Relaxed surfaces of Y2Be2SiO7 (P-421m)

Miller indices refer to the conventional cell with roughly a = 7.2 Å, c = 4.7 Å. A slab's termination, or an adsorbate's site, needn't be the most stable one. Unless it was free, the lattice is the bulk crystal's, which may come from another functional.

A (100) slab (8 Be, 28 O, 4 Si and 8 Y atoms), relaxed in LDA:
48
Lattice="4.6895 0 0 0 7.1981 0 0 0 28.452" pbc="T T F"
O 0.72 6.435 7.588
O 1.36 2.826 7.916
Y 2.07 4.845 7.964
Be 4.596 2.564 8.115
O 3.805 1.272 8.402
O 3.781 3.708 8.701
Si 4.666 7.164 8.795
O 3.629 6.06 9.456
Be 4.396 4.627 9.813
Y 2.361 2.366 9.929
O 1.275 4.658 9.94
O 0.983 0.474 10.002
O 3.683 4.123 11.212
Y 2.344 6.06 11.335
Be 0.207 0.956 11.424
O 3.327 0.987 11.433
O 0.951 2.407 11.771
Si 4.684 3.569 12.376
O 0.843 0.018 12.477
O 0.922 4.764 12.979
Be 0.183 6.199 13.438
O 3.307 6.165 13.464
Y 2.401 1.131 13.58
O 3.76 2.975 13.574
Y 2.289 4.73 14.872
O 0.929 6.574 14.878
O 1.383 2.566 14.988
Be 4.507 2.6 15.014
O 3.767 1.165 15.473
O 3.846 3.617 15.975
Si 0.006 7.168 16.076
O 3.739 6.006 16.681
O 1.362 4.586 17.019
Be 4.483 4.555 17.028
Y 2.345 2.461 17.117
O 1.006 0.523 17.24
O 3.707 4.074 18.45
O 3.415 1.059 18.512
Y 2.329 5.965 18.523
Be 0.294 1.028 18.639
O 1.06 2.461 18.996
Si 0.024 3.565 19.657
O 0.908 0.109 19.751
O 0.885 4.871 20.05
Be 0.094 6.163 20.337
Y 2.62 1.246 20.488
O 3.33 6.426 20.536
O 3.97 2.836 20.864

A (201) slab (16 Be, 56 O, 8 Si and 16 Y atoms), relaxed in LDA:
96
Lattice="7.1981 0 0 0 11.8229 0 0 0 26.5478" pbc="T T F"
O 6.555 0.111 7.79
O 5.935 3.22 8.036
O 2.918 11.14 8.142
O 3.535 2.985 8.302
Be 4.618 3.993 8.293
O 4.333 8.468 8.493
Y 4.797 1.128 8.556
O 0.411 5.223 8.601
Be 6.251 10.73 8.602
Y 6.078 7.001 8.698
O 4.549 5.411 8.938
Si 3.627 9.901 8.945
O 1.107 2.589 8.998
Si 7.148 3.708 8.974
O 0.851 7.724 9.145
Y 1.136 0.365 9.242
Y 2.304 6.135 9.44
Be 2.581 2.931 9.508
O 0.146 10.227 9.484
O 4.941 10.728 9.48
Be 1.054 9.056 9.928
O 2.581 9.54 10.149
O 3.062 1.444 10.235
O 6.173 1.057 10.274
O 6.577 3.801 10.529
O 2.585 4.174 10.551
O 5.93 7.036 10.91
Be 6.198 2.298 11.19
O 3.497 6.824 11.165
Be 4.589 7.857 11.232
Y 4.69 4.834 11.332
Y 6.155 10.829 11.418
O 0.523 8.911 11.559
O 1.125 6.295 11.716
Si 3.603 1.492 11.769
O 1.069 11.633 11.77
O 4.744 2.647 11.93
Si 7.186 7.435 11.913
O 4.682 9.11 12.029
O 4.212 0.054 12.216
Y 1.129 4.045 12.279
Y 2.46 9.966 12.342
O 7.174 2.19 12.374
Be 2.565 6.702 12.44
Be 1 1.069 12.71
O 2.417 1.923 12.797
O 6.134 4.801 13.091
O 3.047 5.252 13.099
O 6.646 7.438 13.449
O 2.535 7.889 13.457
O 6.016 10.767 13.751
Be 4.599 11.621 13.838
Be 6.164 5.988 14.108
Y 6.059 2.724 14.206
O 3.575 10.499 14.174
O 0.613 0.812 14.331
Y 4.728 8.645 14.269
O 1.083 3.579 14.519
Si 3.587 5.255 14.635
O 1.145 10.043 14.618
O 4.668 1.056 14.778
O 4.724 6.394 14.832
Si 0.004 11.198 14.779
O 4.122 3.778 14.989
Y 2.556 1.86 15.13
Y 1.091 7.855 15.215
Be 0.99 4.833 15.316
O 7.096 5.866 15.383
Be 2.599 10.392 15.358
O 2.33 5.654 15.637
O 6.184 8.516 15.997
O 2.978 8.889 16.018
O 6.661 11.246 16.312
O 2.574 11.633 16.274
O 6.18 3.149 16.398
Be 4.653 3.634 16.62
Be 6.18 9.759 17.04
O 1.342 1.962 17.068
O 3.745 2.463 17.064
Y 5.903 6.555 17.108
Y 4.735 0.502 17.306
O 4.45 4.966 17.403
O 4.706 10.101 17.55
Si 0.028 2.789 17.603
O 0.95 7.279 17.61
Si 3.549 8.981 17.574
Y 2.479 5.688 17.849
Be 2.652 1.96 17.946
O 4.01 7.466 17.947
Y 1.198 11.562 17.992
O 0.734 4.221 18.055
O 7.134 9.704 18.246
Be 1.019 8.697 18.255
O 6.517 1.55 18.406
O 2.336 9.47 18.512
O 2.955 0.756 18.758

A (111) slab (12 Be, 42 O, 6 Si and 12 Y atoms), relaxed in LDA with the first 29 atoms held:
72
Lattice="8.591 0 0 2.5599 8.2007 0 0 0 25.5589" pbc="T T F"
Be 8.109 2.805 10.948
O 8.038 1.139 11.011
O 6.498 3.233 11.011
Y 5.725 1.051 11.099
O 6.497 7.937 11.122
Be 2.75 0.601 11.605
Be 6.968 6.547 11.605
O 2.056 4.671 11.719
O 3.502 2.054 11.931
O 8.58 6.831 11.931
O 8.58 3.151 12.379
Y 3.81 5.961 12.358
O 1.871 0.004 12.757
Be 9.768 4.024 12.844
O 6.137 5.885 12.757
O 6.381 1.534 13.217
Y 8.708 1.239 13.497
Si 3.471 2.553 13.475
Y 6.793 3.843 13.497
Si 9.047 6.653 13.475
O 4.48 3.816 13.618
O 10.553 7.24 13.618
O 1.965 2.991 13.891
O 9.016 5.085 13.891
Be 5.55 0.922 14.397
O 3.938 1.35 14.46
Y 5.725 7.37 14.548
O 8.038 7.457 14.46
O 3.938 6.055 14.571
O 6.409 1.555 7.407
Y 8.117 2.811 7.9
Be 6.929 0.376 8.244
Be 5.439 2.402 8.244
O 4.725 6.634 8.419
O 8.458 0.725 8.491
O 6.228 3.757 8.491
O 2.383 4.912 8.817
Y 6.28 7.777 9.017
O 4.374 1.873 9.155
Be 3.649 5.843 9.173
O 8.667 7.718 9.155
O 8.916 3.398 9.698
Si 0.446 0.331 10.003
Si 6.024 4.427 10.003
O 1.958 0.927 10.108
Y 2.735 3.192 10.131
O 7.044 5.694 10.108
Y 9.438 5.76 10.131
O 4.476 4.778 10.309
O 2.879 6.949 10.309
O 8.025 2.743 15.095
Be 4.442 4.696 15.106
Be 2.791 6.942 15.106
O 1.001 0.182 15.358
O 6.047 5.002 15.358
O 5.957 1.222 15.833
Y 9.847 4.083 15.913
O 3.517 3.889 16.008
O 10.336 6.299 16.008
Be 7.154 2.102 16.365
O 6.47 7.917 16.699
Y 4.125 2.072 16.77
Y 8.782 7.421 16.77
O 1.805 2.13 16.949
O 8.146 5.189 16.949
Si 0.921 0.749 16.956
Si 6.565 4.756 16.956
O 7.921 0.942 17.23
O 6.276 3.18 17.23
Be 5.431 7.154 17.622
O 5.719 5.709 17.911
O 4.138 7.859 17.911

A (301) slab (20 Be, 70 O, 10 Si and 20 Y atoms), relaxed in LDA:
120
Lattice="7.1981 0 0 0 15.8032 0 0 0 26.8544" pbc="T T F"
O 0.764 1.898 7.84
O 5.949 15.791 7.809
Be 4.619 0.831 7.899
O 3.525 15.611 8.106
O 4.378 2.265 8.337
O 6.05 9.792 8.487
Si 0.034 0.671 8.551
O 2.959 12.156 8.648
Y 2.385 2.964 8.651
Y 4.677 13.943 8.769
O 1.116 15.305 8.933
Be 2.57 0.057 9.301
Be 6.174 11.013 9.255
Y 6.255 8.246 9.81
Si 3.55 11.116 9.791
O 5.938 4.467 9.931
O 4.995 11.882 9.914
Y 1.321 13.346 9.915
O 6.638 1.167 10.025
Be 4.651 5.301 10.016
O 0.565 6.462 10.015
O 0.129 11.593 10.048
O 2.576 1.445 10.135
O 3.482 4.338 10.056
O 3.951 9.562 10.221
O 6.177 14.205 10.305
O 3.171 14.599 10.339
O 4.593 6.754 10.439
O 0.989 9.11 10.382
Y 4.834 2.452 10.562
O 1.152 3.926 10.733
Si 0.015 5.104 10.699
Y 2.435 7.634 10.796
Be 1.031 10.566 10.83
O 2.434 11.423 10.943
Be 6.269 15.653 10.953
Be 2.587 4.447 11.372
O 4.829 0.369 11.678
Y 1.153 1.876 11.826
Si 3.684 15.039 11.826
Be 4.48 9.556 11.916
Y 6.101 12.431 11.866
O 5.947 8.682 12.045
O 1.05 13.357 12.141
O 0.044 15.79 12.144
O 6.703 5.433 12.237
O 2.564 5.799 12.202
O 3.042 3.154 12.318
O 6.206 2.699 12.36
O 0.479 10.675 12.428
O 3.526 8.48 12.492
O 4.262 13.68 12.49
O 4.611 10.91 12.704
O 2.465 15.631 12.708
Be 1.034 14.788 12.769
Y 4.747 6.662 12.889
Si 7.153 9.242 13.007
Be 6.202 4.079 13.118
O 1.134 8.126 13.112
Y 2.439 11.799 13.096
O 4.733 4.552 13.742
Be 2.603 8.599 13.737
Y 6.038 0.878 13.759
Si 3.554 3.435 13.848
Y 1.147 6.015 13.966
O 6.064 12.85 14.147
Be 4.633 13.693 14.086
O 1.012 1.768 14.15
O 4.078 2.003 14.426
O 7.125 4.198 14.362
O 0.663 14.801 14.364
O 6.641 9.524 14.536
O 2.607 9.978 14.494
O 3.104 7.244 14.617
O 6.163 6.879 14.652
O 3.643 12.69 14.71
O 4.649 15.124 14.713
O 2.348 3.995 14.809
Be 0.881 3.121 14.938
Y 2.501 0.246 14.989
Y 4.752 10.802 15.029
Si 0.085 13.441 15.028
O 1.23 12.309 15.177
Be 6.186 8.23 15.482
O 6.033 1.255 15.911
Be 2.67 12.828 15.902
Be 4.63 2.111 16.024
Y 6.034 5.044 16.059
O 4.751 8.752 16.121
Si 3.614 7.574 16.155
Y 1.234 10.225 16.292
O 0.994 5.924 16.416
O 4.588 3.567 16.473
O 6.77 13.882 16.515
O 2.578 14.276 16.549
O 0.351 3.116 16.633
O 6.175 11.232 16.72
O 3.728 1.085 16.806
O 4.164 6.215 16.84
Be 1.052 7.377 16.838
O 7.081 8.339 16.798
O 3.039 11.51 16.829
O 1.395 0.796 16.94
O 2.339 8.211 16.924
Y 4.92 15.135 16.939
Y 2.656 4.432 17.045
Si 7.149 1.562 17.063
Be 2.575 1.664 17.6
Be 6.169 12.62 17.553
O 4.715 13.175 17.922
Y 1.078 14.538 18.086
O 6.558 0.521 18.206
Y 5.984 9.714 18.203
Si 3.633 12.006 18.303
O 2.451 2.886 18.367
O 0.778 10.412 18.517
O 7.124 12.87 18.748
O 4.363 10.779 19.014
Be 1.02 11.846 18.955
O 2.35 12.689 19.045
